Relaxed structures: NbW2MoB4

One point defect at a time was put into NbW2MoB4: B vacancy (site 1 of 3); B vacancy (site 3 of 3); W vacancy. The perfect cell has 24 atoms. Its lattice was held, and the atoms relaxed.

NbW2MoB4 (Amm2), relaxed in PBEsol (VASP):
{"group": "Amm2", "cell": {"a": 6.18, "b": 3.179, "c": 8.515}, "sites": [["B", "2a", 0, 0, 0.2924], ["B", "2b", 0.5, 0, 0.2928], ["B", "4c", 0.2517, 0, 0.4128], ["Mo", "2b", 0.5, 0, 0.9991], ["Nb", "2a", 0, 0, 0.9998], ["W", "4c", 0.2539, 0, 0.709]]}

A neutral B vacancy (site 1 of 3) in NbW2MoB4 (Amm2), 24-atom cell, relaxed in r2SCAN (VASP):
{"group": "Amm2", "cell": {"a": 6.204, "b": 9.578, "c": 8.55}, "sites": [["B", "2b", 0.5, 0, 0.7068], ["B", "4c", 0.254, 0, 0.5859], ["B", "4d", 0, 0.1699, 0.2085], ["B", "4e", 0.5, 0.1683, 0.2099], ["B", "8f", 0.2515, 0.1665, 0.0878], ["Mo", "2b", 0.5, 0, 0.9997], ["Mo", "4e", 0.5, 0.1685, 0.4995], ["Nb", "2a", 0, 0, 0.0007], ["Nb", "4d", 0, 0.1655, 0.5008], ["W", "4c", 0.2527, 0, 0.2907], ["W", "8f", 0.2515, 0.1655, 0.7902]]}

A neutral B vacancy (site 1 of 3) in NbW2MoB4 (Amm2), 24-atom cell, relaxed in PBEsol (VASP):
{"group": "Amm2", "cell": {"a": 6.18, "b": 9.538, "c": 8.515}, "sites": [["B", "2b", 0.5, 0, 0.7069], ["B", "4c", 0.2538, 0, 0.5853], ["B", "4d", 0, 0.1698, 0.2085], ["B", "4e", 0.5, 0.1684, 0.2104], ["B", "8f", 0.2515, 0.1666, 0.0873], ["Mo", "2b", 0.5, 0, 0], ["Mo", "4e", 0.5, 0.1686, 0.4996], ["Nb", "2a", 0, 0, 0.0008], ["Nb", "4d", 0, 0.1656, 0.5006], ["W", "4c", 0.2525, 0, 0.2912], ["W", "8f", 0.2511, 0.165, 0.7904]]}

A neutral B vacancy (site 3 of 3) in NbW2MoB4 (Amm2), 24-atom cell, relaxed in r2SCAN (VASP):
23
Lattice="-6.2044 0 0 0 4.7892 4.2749 0 4.7892 -4.2749" pbc="T T T"
Mo -3.099 4.789 -4.261
B -6.201 3.19 -2.507
B -3.103 3.186 -2.507
B -6.201 6.389 -2.507
B -3.103 6.392 -2.507
W -4.636 4.789 -1.819
W -1.571 4.789 -1.786
Nb -6.189 3.216 0.004
Mo -3.108 3.213 0.008
Nb -6.189 6.362 0.004
Mo -3.108 6.365 0.008
B -4.641 1.632 0.74
B -1.559 1.612 0.731
B -4.641 7.947 0.74
B -1.559 7.966 0.731
B -1.572 4.789 0.772
B -3.124 4.789 1.781
B -0.008 4.789 1.808
W -4.636 3.201 2.482
W -1.567 3.179 2.505
W -4.636 6.378 2.482
W -1.567 6.4 2.505
Nb -6.203 4.789 4.274

A neutral B vacancy (site 3 of 3) in NbW2MoB4 (Amm2), 24-atom cell, relaxed in PBEsol (VASP):
23
Lattice="-6.1798 0 0 0 4.7688 4.2576 0 4.7688 -4.2576" pbc="T T T"
Mo -3.088 4.769 -4.244
B -6.177 3.175 -2.497
B -3.091 3.172 -2.495
B -6.177 6.363 -2.497
B -3.091 6.366 -2.495
W -4.616 4.769 -1.807
W -1.563 4.769 -1.777
Nb -6.179 0 -0.001
Nb -6.163 3.204 0.004
Mo -3.097 3.202 0.009
Nb -6.163 6.334 0.004
Mo -3.097 6.336 0.009
B -4.622 1.624 0.733
B -1.553 1.607 0.723
B -4.622 7.913 0.733
B -1.553 7.93 0.723
B -1.565 4.769 0.763
B -3.113 4.769 1.773
B -0.006 4.769 1.8
W -4.618 3.187 2.475
W -1.562 3.166 2.497
W -4.618 6.35 2.475
W -1.562 6.371 2.497

A neutral W vacancy in NbW2MoB4 (Amm2), 24-atom cell, relaxed in r2SCAN (VASP):
23
Lattice="-6.2044 0 0 0 4.7892 4.2749 0 4.7892 -4.2749" pbc="T T T"
Nb -6.198 4.789 -4.253
Mo -3.126 4.789 -4.215
B -3.137 3.217 -2.488
B -0.001 3.186 -2.517
B -3.137 6.362 -2.488
B -0.001 6.392 -2.517
W -1.579 4.789 -1.81
Nb -6.173 3.212 -0.031
Mo -3.11 3.197 -0.014
Nb -6.173 6.367 -0.031
Mo -3.11 6.382 -0.014
B -1.57 1.633 0.716
B -1.562 4.789 0.716
B -1.57 7.945 0.716
B -4.645 1.562 0.82
B -4.632 4.789 0.771
B -4.645 8.017 0.82
B -6.19 4.789 1.77
B -3.098 4.789 1.769
W -4.626 3.19 2.503
W -1.559 3.201 2.465
W -4.626 6.388 2.503
W -1.559 6.378 2.465

A neutral W vacancy in NbW2MoB4 (Amm2), 24-atom cell, relaxed in PBEsol (VASP):
23
Lattice="-6.1798 0 0 0 4.7688 4.2576 0 4.7688 -4.2576" pbc="T T T"
Nb -6.174 4.769 -4.239
Mo -3.111 4.769 -4.202
B -6.177 3.176 -2.504
B -3.127 3.208 -2.472
B -3.127 6.33 -2.472
B -6.177 6.361 -2.504
W -1.572 4.769 -1.8
Nb -6.149 3.196 -0.029
Mo -3.098 3.183 -0.013
Nb -6.149 6.341 -0.029
Mo -3.098 6.354 -0.013
B -1.564 1.623 0.711
B -1.556 4.769 0.707
B -1.564 7.915 0.711
B -4.626 1.557 0.806
B -4.614 4.769 0.769
B -4.626 7.981 0.806
B -6.166 4.769 1.761
B -3.086 4.769 1.763
W -4.608 3.177 2.496
W -1.554 3.185 2.459
W -4.608 6.36 2.496
W -1.554 6.352 2.459
